Relaxed structures from a DFT study of an interstitial O2 molecule in amorphous InGaZnO4 of low density (4.75 g/cm³)

They can include metastable forms and reference structures, such as a clean host or a free molecule. Learned potentials proposed many of the starting structures, and made any amorphous part.

A periodic cell (Ga24In24O98Zn24, net moment 2 μB), relaxed in r2SCAN:
170
Lattice="13.7055 0 0 0 13.7055 0 0 0 13.7055" pbc="T T T"
Zn 12.081 11.425 0.017
O 2.182 12.711 0.002
In 6.958 1.493 0.079
O 7.512 8.245 0.167
Zn 1.079 10.898 0.232
O 13.096 1.03 0.348
Ga 7.617 6.414 0.366
Ga 3.13 8.321 0.379
O 4.867 7.976 0.699
O 10.322 11.58 0.701
Ga 10.352 7.505 0.837
In 3.972 11.497 0.802
O 8.568 0.514 0.947
O 11.776 6.302 0.941
Zn 3.731 2.066 1.003
O 6.287 5.26 0.955
O 5.857 10.66 1.033
In 10.319 4.426 1.093
In 0.048 6.915 1.104
O 2.5 9.964 1.159
O 5.556 2.332 1.282
O 9.156 6.146 1.28
O 2.138 7.079 1.266
In 1.018 0.157 1.379
O 13.501 12.027 1.369
Ga 6.402 8.954 1.55
Zn 12.214 1.927 1.732
O 8.73 3.155 1.892
Zn 5.004 6.445 1.929
O 2.244 1.715 2.087
Zn 6.773 3.737 2.088
O 10.595 8.715 2.128
O 13.495 8.686 2.243
O 11.796 3.676 2.267
In 9.73 10.599 2.349
Ga 9.151 1.457 2.499
O 7.838 9.781 2.561
O 3.885 12.371 2.687
O 10.872 0.912 2.798
O 0.563 5.703 2.82
Zn 1.587 9.148 2.863
O 3.817 5.348 2.959
Ga 2.29 6.321 3.03
O 6.067 7.738 3.002
Ga 12.027 8.758 3.346
In 13.272 11.804 3.442
O 1.196 13.36 3.486
O 13.326 1.873 3.562
In 13.323 4.087 3.652
O 11.58 10.591 3.664
Ga 2.482 12.048 3.842
O 6.352 3.875 3.915
O 2.542 7.897 3.93
O 1.271 10.708 3.944
In 1.738 1.628 4.117
O 9.038 11.577 4.139
O 8.401 1.188 4.183
Zn 5.07 12.78 4.198
Ga 7.569 10.348 4.259
Ga 11.891 0.988 4.38
Zn 4.854 4.873 4.498
O 1.395 3.594 4.718
Ga 5.948 7.902 4.82
O 12.263 12.968 4.835
O 5.779 0.769 4.923
O 11.86 8.023 4.945
O 6.488 11.706 4.897
Zn 10.752 11.765 5.1
In 7.21 2.641 5.217
O 12.167 4.883 5.173
O 3.369 12.529 5.346
In 7.945 13.182 5.28
O 7.324 9.023 5.469
O 4.674 8.984 5.613
O 5.735 6.29 5.678
O 11.368 1.802 5.931
O 2.902 1.781 6
In 10.697 3.789 6.03
In 12.919 6.697 5.967
In 2.751 8.325 6.013
O 3.878 4.479 6.169
O 1.238 6.853 6.182
Ga 4.67 1.195 6.307
Ga 2.296 3.605 6.318
O 8.701 3.438 6.445
O 9.786 12.716 6.493
Zn 6.01 9.98 6.701
Ga 3.072 11.648 6.937
O 5.951 2.462 7.023
O 2.059 10.047 7.024
Ga 4.654 5.896 7.107
Zn 10.797 0.517 7.312
O 10.494 9.751 7.314
O 7.282 13.428 7.338
O 10.222 8.586 7.467
O 4.722 11.165 7.518
O 3.429 7.087 7.726
O 4.501 0.107 7.757
O 1.386 4.113 7.809
O 10.681 4.797 7.848
Zn 8.749 12.023 7.956
O 13.058 6.503 8.053
O 7.212 10.822 8.102
Ga 5.88 12.417 8.141
Zn 7.566 1.417 8.159
In 1.481 6.211 8.193
O 1.942 12.485 8.184
O 9.489 1.529 8.399
Zn 9.297 3.568 8.419
Ga 5.393 3.224 8.642
In 2.729 0.7 8.722
O 5.246 5.052 8.674
O 0.782 1.359 8.901
Ga 11.846 5.571 9.036
In 1.514 10.509 9.019
O 11.636 13.501 9.03
Zn 0.251 3.148 9.064
O 3.868 2.471 9.342
Zn 13.613 13.469 9.532
O 6.808 2.481 9.636
O 9.18 11.773 9.813
Zn 7.802 10.28 9.9
O 13.388 11.445 9.9
O 12.632 4.16 9.971
O 3.31 10.637 10.023
O 5.963 12.684 9.977
Zn 10.27 0.936 10.072
In 11.198 11.745 10.141
O 2.119 6.083 10.182
O 0.722 8.878 10.156
O 9.416 3.621 10.315
In 4.135 5.742 10.367
O 11.239 6.666 10.415
O 8.657 8.546 10.38
O 11.424 9.716 10.704
O 3.209 0.141 10.767
Zn 4.202 12.183 10.768
O 5.152 7.442 10.858
Ga 10.339 8.232 10.936
Ga 8.059 2.693 11.038
Ga 13.24 9.896 11.069
O 8.574 0.83 11.249
Zn 11.191 3.474 11.152
In 4.275 9.32 11.23
Ga 7.039 13.451 11.202
O 6.419 9.822 11.287
In 4.316 2.079 11.372
Zn 1.369 7.423 11.386
O 0.408 0.096 11.544
O 11.422 1.611 11.452
O 4.675 4.152 11.624
In 7.1 7.858 11.619
Ga 2.099 0.216 12.242
O 5.826 0.814 12.165
O 11.366 12.714 12.213
O 7.488 5.968 12.278
O 2.727 8.468 12.331
Ga 12.547 0.551 12.354
In 11.889 6.128 12.382
O 4.439 11.266 12.487
O 7.656 12.299 12.506
O 7.494 3.152 12.687
Zn 6.162 4.589 12.706
O 0.067 6.854 12.691
O 10.486 7.776 12.736
O 13.376 10.337 12.824
O 2.944 1.727 12.943
O 11.036 4.324 12.855
Zn 6.405 10.905 12.911
In 9.456 12.995 13.169

A periodic cell (Ga24In24O98Zn24, net moment 2 μB), relaxed in HSE06:
170
Lattice="13.7055 0 0 0 13.7055 0 0 0 13.7055" pbc="T T T"
Zn 12.081 11.43 0.031
O 2.178 12.737 0.005
In 6.961 1.506 0.064
O 7.502 8.245 0.166
Zn 1.083 10.934 0.225
O 13.095 1.034 0.364
Ga 7.628 6.422 0.362
Ga 3.136 8.327 0.376
O 4.866 7.993 0.718
O 10.315 11.554 0.726
Ga 10.376 7.506 0.847
In 3.979 11.486 0.808
O 8.56 0.524 0.935
O 11.794 6.31 0.945
Zn 3.725 2.087 0.999
O 6.303 5.272 0.957
O 5.86 10.664 1.036
In 10.329 4.434 1.096
In 0.064 6.9 1.109
O 2.501 9.972 1.138
O 5.562 2.334 1.263
O 9.173 6.148 1.259
O 2.142 7.106 1.279
In 1.018 0.167 1.381
O 13.5 12.042 1.378
Ga 6.408 8.96 1.554
Zn 12.219 1.943 1.75
O 8.744 3.155 1.878
Zn 5.022 6.458 1.931
O 2.24 1.719 2.084
Zn 6.78 3.738 2.086
O 10.598 8.698 2.155
O 11.802 3.699 2.266
O 13.495 8.65 2.261
In 9.744 10.574 2.374
Ga 9.145 1.461 2.497
O 7.843 9.793 2.561
O 3.88 12.381 2.67
O 10.865 0.937 2.807
O 0.592 5.67 2.789
Zn 1.585 9.149 2.86
O 3.83 5.372 2.968
Ga 2.298 6.328 3.03
O 6.073 7.757 3.015
Ga 12.036 8.747 3.364
In 13.277 11.813 3.439
O 1.195 13.382 3.481
O 13.316 1.894 3.572
In 13.309 4.111 3.66
O 11.607 10.583 3.666
Ga 2.481 12.072 3.829
O 6.37 3.869 3.916
O 1.276 10.732 3.912
O 2.515 7.894 3.951
In 1.725 1.654 4.099
O 8.383 1.174 4.174
O 9.062 11.551 4.153
Zn 5.072 12.805 4.184
Ga 7.567 10.353 4.256
Ga 11.89 0.998 4.383
Zn 4.876 4.874 4.497
O 1.369 3.601 4.72
Ga 5.955 7.898 4.832
O 6.512 11.742 4.845
O 12.263 12.975 4.816
O 5.762 0.796 4.914
O 11.863 8.013 4.959
Zn 10.771 11.754 5.109
In 7.206 2.631 5.214
O 12.156 4.892 5.183
O 3.369 12.519 5.333
In 7.971 13.172 5.274
O 7.312 9.04 5.469
O 4.672 8.947 5.644
O 5.756 6.285 5.689
O 11.367 1.81 5.931
O 2.902 1.801 5.951
In 10.695 3.792 6.039
In 12.897 6.701 6.003
In 2.74 8.322 6.023
O 3.869 4.494 6.15
O 1.205 6.887 6.21
Ga 4.657 1.209 6.295
Ga 2.296 3.611 6.299
O 8.705 3.429 6.424
O 9.791 12.708 6.497
Zn 6 9.949 6.734
Ga 3.074 11.648 6.926
O 5.941 2.468 7.013
O 2.067 10.048 7.031
Ga 4.653 5.893 7.099
Zn 10.792 0.521 7.318
O 9.957 8.328 7.341
O 10.287 9.468 7.261
O 7.283 13.425 7.323
O 4.73 11.187 7.494
O 4.491 0.121 7.742
O 3.419 7.072 7.707
O 1.402 4.116 7.798
O 10.679 4.804 7.847
Zn 8.742 12.009 7.955
Zn 7.575 1.417 8.143
O 13.058 6.484 8.071
O 7.2 10.82 8.116
Ga 5.879 12.428 8.136
In 1.483 6.203 8.188
O 1.963 12.474 8.19
O 9.495 1.543 8.396
Zn 9.297 3.581 8.427
Ga 5.395 3.22 8.638
O 5.221 5.044 8.669
In 2.744 0.678 8.75
O 0.811 1.353 8.911
In 1.532 10.51 9.022
Zn 0.274 3.147 9.057
Ga 11.842 5.559 9.05
O 11.629 13.499 9.051
O 3.892 2.447 9.36
Zn 13.603 13.486 9.545
O 6.837 2.518 9.601
O 9.207 11.743 9.799
Zn 7.816 10.266 9.902
O 13.391 11.451 9.898
O 12.63 4.142 9.96
O 3.327 10.623 10.022
O 5.959 12.703 9.97
Zn 10.263 0.946 10.08
O 2.137 6.091 10.166
O 0.739 8.902 10.172
In 11.207 11.746 10.154
O 9.428 3.619 10.325
In 4.142 5.748 10.365
O 11.251 6.663 10.433
O 8.669 8.534 10.4
O 11.435 9.72 10.707
O 3.203 0.132 10.785
O 5.167 7.443 10.831
Zn 4.204 12.176 10.78
Ga 10.355 8.233 10.948
Ga 8.059 2.699 11.023
Ga 13.248 9.915 11.069
O 8.55 0.842 11.216
Zn 11.201 3.474 11.174
In 4.288 9.311 11.221
Ga 7.029 13.467 11.201
O 6.421 9.81 11.295
In 4.307 2.096 11.384
Zn 1.378 7.42 11.386
O 11.416 1.61 11.467
O 0.393 0.113 11.561
O 4.67 4.167 11.625
In 7.101 7.854 11.611
Ga 2.086 0.234 12.246
O 5.823 0.836 12.159
O 11.34 12.723 12.241
O 7.484 5.98 12.279
O 2.768 8.437 12.322
Ga 12.533 0.558 12.376
In 11.903 6.141 12.397
O 4.437 11.258 12.499
O 7.654 12.313 12.498
O 7.482 3.151 12.667
Zn 6.165 4.598 12.708
O 0.084 6.831 12.703
O 10.517 7.793 12.75
O 13.381 10.359 12.819
O 2.935 1.748 12.932
O 11.057 4.344 12.87
Zn 6.406 10.908 12.911
In 9.441 12.956 13.211

A periodic cell (Ga24In24O98Zn24, charge -1, net moment 1 μB), relaxed in r2SCAN:
170
Lattice="13.7055 0 0 0 13.7055 0 0 0 13.7055" pbc="T T T"
In 6.941 1.525 0.07
Zn 12.031 11.45 0.103
O 2.176 12.686 0.073
O 7.492 8.28 0.166
Ga 7.575 6.451 0.325
Zn 1.03 10.905 0.268
O 13.163 1.163 0.409
Ga 3.107 8.293 0.367
O 4.848 7.994 0.712
Ga 10.332 7.501 0.819
O 10.237 11.383 0.783
In 3.951 11.469 0.789
O 8.479 0.454 0.946
O 6.254 5.292 0.912
O 11.734 6.269 0.931
O 5.855 10.67 0.99
Zn 3.715 2.055 1.071
In 10.287 4.416 1.114
In 0.023 6.848 1.084
O 2.471 9.933 1.141
O 9.12 6.135 1.215
O 2.115 7.04 1.249
O 5.541 2.348 1.288
In 1.002 0.158 1.438
O 13.476 12.035 1.426
Ga 6.397 8.983 1.566
Zn 12.176 1.943 1.785
O 8.675 3.11 1.813
Zn 4.982 6.462 1.932
Zn 6.739 3.777 2.047
O 2.24 1.699 2.16
O 10.575 8.636 2.169
O 13.5 8.598 2.256
O 11.656 3.65 2.399
Ga 9.097 1.418 2.453
In 9.768 10.512 2.518
O 7.797 9.823 2.62
O 3.9 12.341 2.677
O 10.812 0.873 2.792
O 0.53 5.605 2.777
Zn 1.594 9.096 2.848
O 3.801 5.313 2.915
Ga 2.25 6.247 3.002
O 6.026 7.766 3.019
Ga 12.035 8.652 3.355
In 13.287 11.747 3.503
O 1.193 13.326 3.536
O 13.275 1.828 3.576
In 13.22 4.075 3.724
O 11.658 10.47 3.739
Ga 2.512 12.026 3.846
O 6.397 4.006 3.88
O 2.507 7.812 3.928
O 1.32 10.665 3.928
O 8.216 1.071 4.04
In 1.669 1.61 4.172
Zn 5.087 12.865 4.173
Ga 7.536 10.351 4.331
Ga 11.845 0.905 4.373
O 9.159 11.364 4.379
Zn 4.828 4.887 4.483
O 1.301 3.592 4.734
O 5.446 0.974 4.767
O 11.675 7.78 4.847
Ga 5.848 7.935 4.833
O 6.558 11.844 4.828
O 12.226 12.902 4.851
In 6.992 2.512 5.061
O 12.054 4.791 5.279
O 3.391 12.533 5.341
In 8.168 13.12 5.274
Zn 10.91 11.5 5.409
O 7.219 9.039 5.532
O 4.59 9.036 5.614
O 5.647 6.317 5.682
O 11.358 1.782 5.902
In 10.503 3.693 6.029
In 12.793 6.659 6.017
In 2.678 8.32 5.995
O 2.721 1.789 6.106
O 3.745 4.532 6.095
O 1.11 6.904 6.212
Ga 4.522 1.272 6.3
Ga 2.189 3.632 6.337
O 8.566 3.029 6.37
O 9.85 12.796 6.547
Zn 5.966 10.002 6.753
O 5.783 2.558 6.927
Ga 3.093 11.661 6.938
O 2.092 10.06 7.01
Ga 4.56 5.878 7.096
O 12.835 10.097 7.072
O 11.63 10.656 7.185
O 7.295 13.603 7.249
Zn 10.932 0.554 7.343
O 4.76 11.244 7.527
O 4.468 0.152 7.73
O 3.349 7.089 7.709
Zn 7.8 1.705 7.844
O 1.308 4.144 7.839
O 10.578 4.788 7.827
Zn 8.698 12.228 7.985
O 12.965 6.503 8.089
O 7.236 10.95 8.086
Ga 5.898 12.562 8.086
In 1.401 6.245 8.207
O 1.956 12.491 8.162
O 9.657 1.525 8.524
Ga 5.402 3.2 8.629
Zn 9.688 3.431 8.747
O 5.146 5.031 8.653
In 2.696 0.686 8.752
O 11.702 13.399 8.947
Ga 11.768 5.547 9.048
In 1.44 10.505 8.961
O 0.775 1.369 9.05
Zn 0.215 3.146 9.107
In 11.329 11.349 9.288
O 3.897 2.435 9.377
O 6.945 2.571 9.467
O 9.346 11.8 9.738
Zn 13.531 13.532 9.73
Zn 7.844 10.358 9.868
O 13.411 11.443 9.901
O 5.948 12.735 9.941
O 12.545 4.132 9.962
O 3.26 10.626 9.976
Zn 10.28 0.552 10.161
O 2.06 6.085 10.181
O 0.695 8.906 10.205
In 4.077 5.74 10.353
O 11.143 6.605 10.431
O 8.659 8.601 10.366
O 9.455 3.702 10.569
O 11.452 9.653 10.562
Zn 4.191 12.158 10.702
O 3.19 0.119 10.801
O 5.119 7.444 10.809
Ga 10.335 8.23 10.92
Ga 8.047 2.667 10.989
Ga 13.211 9.952 11.111
O 8.555 0.828 11.203
O 11.637 1.484 11.225
In 4.22 9.314 11.186
O 6.388 9.841 11.205
Ga 7.022 13.469 11.19
Zn 11.239 3.318 11.263
In 4.272 2.075 11.412
Zn 1.308 7.432 11.388
O 4.615 4.164 11.629
In 7.07 7.892 11.553
O 0.398 13.701 11.685
O 5.811 0.813 12.165
O 7.448 6.012 12.236
Ga 2.108 0.169 12.297
O 2.721 8.413 12.317
In 11.839 6.065 12.373
O 7.653 12.242 12.42
Ga 12.541 0.556 12.481
O 4.395 11.244 12.452
O 7.408 3.149 12.616
O 11.333 12.863 12.591
Zn 6.133 4.62 12.657
O 0.025 6.785 12.678
O 10.495 7.775 12.721
O 11.169 4.199 12.95
O 13.312 10.332 12.875
Zn 6.363 10.887 12.857
O 2.942 1.69 13
In 9.394 12.837 13.297

A periodic cell (Ga24In24O98Zn24, charge -1, net moment 1 μB), relaxed in HSE06:
170
Lattice="13.7055 0 0 0 13.7055 0 0 0 13.7055" pbc="T T T"
O 2.164 12.726 0.049
In 6.925 1.523 0.079
Zn 12.025 11.511 0.102
O 7.48 8.253 0.163
Zn 1.026 10.95 0.245
Ga 7.604 6.432 0.342
O 13.183 1.206 0.407
Ga 3.121 8.31 0.361
O 4.848 7.998 0.737
Ga 10.383 7.487 0.805
O 10.227 11.374 0.79
In 3.954 11.467 0.793
O 6.288 5.278 0.946
O 11.777 6.255 0.9
O 8.441 0.481 1.014
Zn 3.696 2.095 1.038
O 5.844 10.658 1.014
In 10.318 4.415 1.082
In 0.055 6.833 1.076
O 2.464 9.953 1.11
O 9.164 6.134 1.198
O 5.532 2.372 1.267
O 2.134 7.07 1.254
In 1.003 0.179 1.423
O 13.477 12.072 1.426
Ga 6.402 8.968 1.567
Zn 12.196 1.956 1.806
O 8.713 3.14 1.846
Zn 5.008 6.457 1.933
O 2.242 1.708 2.148
Zn 6.762 3.759 2.092
O 10.593 8.614 2.165
O 13.501 8.563 2.257
O 11.713 3.694 2.356
Ga 9.101 1.459 2.503
In 9.773 10.478 2.506
O 7.814 9.795 2.604
O 0.589 5.586 2.737
O 3.881 12.373 2.652
O 10.82 0.915 2.8
Zn 1.58 9.114 2.838
O 3.823 5.345 2.952
Ga 2.277 6.281 3.002
O 6.051 7.752 3.026
Ga 12.044 8.654 3.357
In 13.269 11.776 3.488
O 1.182 13.362 3.521
O 13.275 1.863 3.61
In 13.268 4.098 3.7
O 11.665 10.476 3.71
Ga 2.492 12.06 3.816
O 6.397 3.916 3.928
O 2.483 7.84 3.938
O 1.301 10.705 3.883
O 8.314 1.148 4.157
In 1.679 1.63 4.152
Zn 5.079 12.87 4.158
Ga 7.544 10.335 4.307
O 9.149 11.368 4.335
Ga 11.84 0.933 4.389
Zn 4.855 4.858 4.497
O 1.336 3.593 4.734
O 5.59 0.919 4.85
Ga 5.897 7.891 4.839
O 6.558 11.826 4.753
O 12.206 12.918 4.827
O 11.704 7.803 4.862
In 7.111 2.575 5.209
O 12.146 4.845 5.249
In 8.105 13.117 5.247
O 3.378 12.519 5.317
Zn 10.884 11.518 5.377
O 7.24 9.03 5.512
O 4.617 8.944 5.644
O 5.704 6.279 5.698
O 11.32 1.804 5.904
O 2.795 1.782 6.039
In 10.617 3.773 6.012
In 12.821 6.708 6.042
In 2.687 8.304 6.008
O 3.816 4.48 6.135
O 1.133 6.899 6.221
Ga 4.574 1.223 6.313
Ga 2.238 3.608 6.326
O 8.649 3.323 6.437
O 9.773 12.77 6.518
Zn 5.95 9.912 6.782
Ga 3.06 11.641 6.904
O 5.866 2.474 7.018
O 2.075 10.036 7.016
Ga 4.599 5.869 7.1
O 12.737 10.019 7.074
O 11.597 10.664 7.168
Zn 10.786 0.569 7.323
O 7.225 13.456 7.267
O 4.719 11.201 7.473
O 3.367 7.057 7.692
O 4.452 0.129 7.759
O 1.355 4.119 7.826
O 10.634 4.77 7.834
Zn 8.646 12.08 7.928
Zn 7.576 1.434 8.111
O 13.006 6.483 8.094
O 7.16 10.834 8.119
Ga 5.84 12.46 8.125
In 1.431 6.206 8.195
O 1.958 12.466 8.152
O 9.484 1.505 8.471
Zn 9.312 3.517 8.462
Ga 5.353 3.202 8.657
O 5.16 5.027 8.674
In 2.683 0.653 8.765
O 11.624 13.423 8.944
O 0.771 1.351 9.013
Ga 11.79 5.528 9.042
In 1.473 10.509 8.981
Zn 0.242 3.145 9.105
In 11.314 11.357 9.258
O 3.851 2.429 9.383
O 6.815 2.512 9.585
O 9.323 11.671 9.667
Zn 13.471 13.557 9.708
Zn 7.862 10.265 9.871
O 13.393 11.461 9.857
O 12.603 4.157 9.981
O 3.293 10.62 9.988
O 5.939 12.72 9.968
Zn 10.253 0.67 10.117
O 2.101 6.103 10.165
O 0.715 8.957 10.238
O 9.384 3.681 10.353
In 4.102 5.749 10.375
O 11.185 6.605 10.424
O 8.667 8.522 10.382
O 11.451 9.659 10.539
O 3.163 0.116 10.809
O 5.151 7.445 10.79
Zn 4.174 12.165 10.758
Ga 10.363 8.216 10.913
Ga 8.05 2.677 10.999
Zn 11.154 3.392 11.139
Ga 13.193 9.992 11.093
O 8.526 0.834 11.179
O 11.585 1.553 11.229
In 4.261 9.311 11.184
Ga 7.003 13.474 11.218
O 6.414 9.812 11.255
In 4.267 2.084 11.403
Zn 1.331 7.446 11.378
O 4.636 4.164 11.632
In 7.083 7.859 11.578
O 0.35 0.063 11.669
O 5.793 0.83 12.179
Ga 2.059 0.216 12.282
O 7.447 5.989 12.261
O 2.781 8.391 12.304
In 11.883 6.065 12.357
Ga 12.506 0.642 12.482
O 4.41 11.237 12.477
O 7.64 12.294 12.485
O 7.459 3.134 12.646
Zn 6.151 4.588 12.695
O 0.064 6.767 12.678
O 10.55 7.784 12.715
O 11.293 12.972 12.686
O 13.301 10.406 12.846
O 11.075 4.245 12.866
Zn 6.384 10.887 12.886
O 2.917 1.731 12.966
In 9.371 12.863 13.384

A periodic cell (Ga24In24O98Zn24, charge -2), relaxed in r2SCAN:
170
Lattice="13.7055 0 0 0 13.7055 0 0 0 13.7055" pbc="T T T"
In 6.913 1.558 0.103
O 7.574 8.284 0.197
Zn 12.036 11.398 0.163
O 2.141 12.74 0.198
Ga 7.652 6.456 0.341
Ga 3.204 8.35 0.334
O 13.066 1.23 0.423
Zn 1.029 10.911 0.354
O 4.949 8.021 0.643
Ga 10.437 7.457 0.808
In 3.982 11.529 0.828
O 6.316 5.313 0.919
O 11.844 6.234 0.92
O 10.249 11.29 0.886
O 8.394 0.409 0.967
In 0.166 6.83 0.954
O 5.904 10.694 1.034
O 2.548 9.955 1.137
Zn 3.663 2.082 1.152
In 10.323 4.378 1.22
O 9.199 6.118 1.219
O 2.258 7.057 1.196
O 5.5 2.393 1.303
O 13.443 11.997 1.508
In 0.832 0.198 1.573
Ga 6.456 9.003 1.582
O 8.633 3.087 1.772
Zn 12.222 2.173 1.852
Zn 5.026 6.498 1.889
O 13.656 8.696 1.954
Zn 6.701 3.793 2.083
O 2.174 1.724 2.197
O 10.672 8.522 2.217
Ga 9.03 1.4 2.452
O 0.679 5.497 2.55
In 9.884 10.385 2.633
O 10.76 0.962 2.722
O 11.651 3.801 2.668
O 7.875 9.76 2.667
O 3.982 12.293 2.744
O 3.881 5.296 2.847
Zn 1.686 9.07 2.819
Ga 2.329 6.224 2.927
O 5.972 7.823 3.037
Ga 12.285 8.551 3.167
O 13.257 1.44 3.353
In 13.354 11.689 3.601
O 1.24 13.267 3.617
O 11.829 10.239 3.833
O 6.42 3.985 3.925
In 12.965 4.934 3.927
Ga 2.571 12.025 3.895
O 8.144 0.993 4.019
O 2.45 7.731 3.966
O 1.419 10.601 3.968
In 1.456 1.751 4.146
Zn 5.152 12.847 4.23
Ga 11.785 0.814 4.287
O 12.556 7.16 4.253
Ga 7.584 10.3 4.37
Zn 4.834 4.873 4.47
O 9.253 11.229 4.461
O 5.362 0.984 4.751
O 0.835 3.669 4.831
O 6.645 11.827 4.846
O 12.095 12.789 4.809
Ga 5.754 7.963 4.855
In 6.923 2.43 5.091
In 8.272 13.075 5.288
O 3.441 12.574 5.386
O 11.733 5.087 5.558
O 7.159 9.024 5.579
O 4.529 9.106 5.618
Zn 10.966 11.298 5.555
O 5.579 6.328 5.675
O 11.359 1.727 5.832
O 3.499 4.689 5.924
O 2.591 1.916 5.978
In 2.597 8.435 6.009
In 10.457 3.633 6.106
Ga 4.358 1.324 6.23
Ga 1.985 3.732 6.27
In 12.463 7.268 6.334
O 8.537 2.864 6.354
O 0.825 7.469 6.503
O 9.888 12.722 6.575
O 5.566 2.669 6.826
Zn 5.97 10.056 6.771
O 11.134 8.867 6.909
Ga 4.428 5.866 7.037
Ga 3.129 11.773 7.004
O 2.104 10.199 7.054
O 11.703 10.238 7.071
O 7.313 13.629 7.246
Zn 11.064 0.466 7.28
O 4.815 11.324 7.539
O 4.416 0.231 7.702
O 3.267 7.115 7.653
Zn 7.936 1.692 7.866
O 1.286 4.235 7.874
O 10.532 4.561 7.999
Zn 8.727 12.245 8.029
Ga 5.902 12.672 8.105
In 1.3 6.36 8.222
O 12.87 6.438 8.223
O 7.278 10.985 8.183
O 2.01 12.556 8.277
O 9.745 1.29 8.552
Ga 5.394 3.174 8.589
O 5.043 5.002 8.58
O 11.865 13.231 8.77
In 2.724 0.731 8.892
Zn 10.014 3.088 8.977
In 1.54 10.535 9.036
In 11.462 11.156 9.022
Ga 11.705 5.427 9.133
O 0.801 1.424 9.152
Zn 0.257 3.213 9.173
O 6.98 2.583 9.38
O 3.952 2.427 9.478
O 9.562 11.875 9.734
Zn 13.534 13.542 9.755
Zn 7.914 10.368 9.911
O 13.467 11.402 9.888
O 3.373 10.637 9.983
O 5.908 12.819 9.958
O 12.525 4.058 10.108
Zn 10.261 0.159 10.158
O 2.071 6.097 10.157
O 0.749 8.915 10.221
In 4.077 5.732 10.319
O 8.713 8.637 10.432
O 11.062 6.501 10.497
O 11.515 9.594 10.502
O 9.513 3.593 10.699
O 5.174 7.416 10.785
Zn 4.195 12.192 10.782
O 3.179 0.131 10.92
Ga 10.398 8.197 10.928
Ga 8.03 2.617 10.954
O 11.607 1.28 11.137
Ga 13.237 9.958 11.121
O 8.508 0.795 11.172
In 4.29 9.296 11.179
O 6.417 9.831 11.238
Ga 6.997 13.45 11.254
Zn 11.262 3.115 11.427
Zn 1.353 7.434 11.37
In 4.295 2.1 11.517
In 7.113 7.889 11.574
O 4.6 4.21 11.662
O 0.385 13.675 11.744
O 5.766 0.729 12.27
O 7.512 6.014 12.253
O 2.773 8.42 12.292
Ga 2.076 0.202 12.411
In 11.862 5.947 12.377
O 7.711 12.159 12.378
Ga 12.504 0.503 12.524
O 7.275 3.111 12.53
O 4.42 11.252 12.502
O 0.063 6.689 12.588
Zn 6.137 4.677 12.655
O 10.598 7.764 12.733
O 11.294 12.824 12.713
O 13.345 10.354 12.882
Zn 6.38 10.87 12.896
O 2.922 1.744 13.06
O 11.238 4.079 13.071
In 9.368 12.746 13.427
